Relaxed structures: I4/mmm Ca2ZnN2(110) on I41/a CaWO4(101)

1 cell of Ca2ZnN2(110) on 1 of CaWO4(101), with [1-10] along [010]; the film is strained by +3.6% and −0.9% in the plane and −0.3% along its normal. The learned potential PET-MAD placed the film on the substrate, for up to three pairs of terminations. DFT then relaxed up to 6 Å on each side of the interface, with the rest of the substrate held and the rest of the film rigid, and the same atoms of each slab alone.

The interface (26 Ca, 18 N, 32 O, 8 W and 9 Zn atoms), relaxed in r2SCAN+rVV10:
93
Lattice="5.2217 0 0 2.6108 6.2051 0 0 0 53.76" pbc="T T F"
O 6.751 5.567 6.827
Ca 2.673 1.134 7.247
O 3.264 3.325 7.257
O 5.958 2.44 7.746
W 2.572 4.766 8.016
O 3.961 5.862 8.354
O 3.99 0.955 9.079
W 5.245 2.209 9.344
O 6.939 4.371 9.564
O 4.38 3.603 10.066
O 1.319 1.637 10.441
Ca 5.219 5.795 10.508
O 3.966 1.261 11.744
Ca 2.609 3.281 11.667
O 3.429 5.5 12.148
O 6.04 4.721 12.509
W 5.222 0.712 12.879
O 1.26 1.944 13.21
O 3.962 3.133 13.732
W 5.222 4.364 14.063
O 4.403 0.355 14.433
O 4.404 5.781 14.794
Ca 2.611 1.811 15.247
O 6.481 3.821 15.217
Ca 2.611 5.463 16.432
O 3.962 3.452 16.462
O 0.818 1.492 16.885
O 3.429 0.713 17.246
W 5.222 2.909 17.616
O 6.481 4.141 17.947
O 3.962 5.33 18.469
W 2.611 0.356 18.8
O 4.404 2.552 19.17
O 1.793 1.773 19.531
Ca 2.625 3.995 20.009
O 6.463 6.004 19.95
Ca 5.228 1.477 21.148
O 3.883 5.606 21.262
O 6.14 3.706 21.631
O 3.587 2.875 22.153
W 5.23 5.085 22.332
O 3.787 0.214 22.606
O 1.189 1.442 23.212
W 2.641 2.401 23.62
O 4.613 4.845 23.965
O 2.082 3.877 24.405
Ca 2.644 6.11 24.462
O 3.456 1.553 24.979
N 2.921 5.989 26.775
Zn 5.522 1.631 26.918
Ca 2.902 3.592 26.872
Ca 5.467 5.718 26.862
N 5.511 3.42 27.066
Ca 2.891 5.83 29.337
N 5.503 6.055 29.308
Zn 2.896 1.666 29.356
N 2.897 3.484 29.391
Ca 5.509 3.669 29.41
Zn 5.506 1.669 31.868
N 5.51 3.484 31.871
Ca 2.895 3.713 31.87
Ca 5.506 5.83 31.867
N 2.89 6.058 31.865
Zn 2.895 1.669 34.379
N 2.899 3.484 34.382
Ca 5.506 3.713 34.381
Ca 2.896 5.83 34.378
N 5.501 6.058 34.376
Zn 5.506 1.669 36.89
N 5.51 3.484 36.893
Ca 2.895 3.713 36.892
Ca 5.506 5.83 36.889
N 2.89 6.058 36.887
Zn 2.895 1.669 39.401
N 2.899 3.484 39.405
Ca 5.506 3.713 39.403
Ca 2.896 5.83 39.4
N 5.501 6.058 39.398
Zn 5.506 1.669 41.912
N 5.51 3.484 41.916
Ca 2.895 3.713 41.914
Ca 5.506 5.83 41.911
N 2.89 6.058 41.909
Zn 2.896 1.673 44.419
N 2.896 3.495 44.421
Ca 5.505 3.684 44.397
Ca 2.895 5.869 44.393
N 5.501 6.056 44.415
N 5.503 3.493 46.847
N 2.885 6.057 46.843
Ca 2.899 3.762 46.854
Ca 5.511 5.794 46.852
Zn 5.505 1.673 46.963

The strained slab of I4/mmm Ca2ZnN2(110) alone (18 Ca, 18 N and 9 Zn atoms), relaxed in r2SCAN+rVV10:
45
Lattice="5.2217 0 0 2.6108 6.2051 0 0 0 33.6" pbc="T T F"
Zn 5.534 1.707 6.714
N 5.535 3.526 6.838
Ca 2.923 3.791 6.828
Ca 5.536 5.829 6.826
N 2.92 6.094 6.835
Zn 2.923 1.709 9.268
N 2.924 3.531 9.272
Ca 5.534 3.71 9.286
Ca 2.923 5.914 9.284
N 5.532 6.093 9.269
Zn 5.534 1.712 11.777
N 5.539 3.527 11.781
Ca 2.923 3.756 11.779
Ca 5.535 5.874 11.776
N 2.919 6.101 11.774
Zn 2.923 1.712 14.289
N 2.928 3.527 14.292
Ca 5.534 3.756 14.291
Ca 2.924 5.874 14.287
N 5.53 6.101 14.286
Zn 5.534 1.712 16.8
N 5.539 3.527 16.803
Ca 2.923 3.756 16.802
Ca 5.535 5.874 16.799
N 2.919 6.101 16.797
Zn 2.923 1.712 19.311
N 2.928 3.527 19.314
Ca 5.534 3.756 19.313
Ca 2.924 5.874 19.31
N 5.53 6.101 19.308
Zn 5.534 1.712 21.822
N 5.539 3.527 21.825
Ca 2.923 3.756 21.824
Ca 5.535 5.874 21.821
N 2.919 6.101 21.819
Zn 2.924 1.716 24.329
N 2.924 3.538 24.33
Ca 5.533 3.728 24.306
Ca 2.924 5.912 24.303
N 5.529 6.1 24.325
N 5.531 3.537 26.757
Ca 2.927 3.805 26.763
Ca 5.539 5.837 26.762
N 2.913 6.1 26.752
Zn 5.534 1.716 26.873
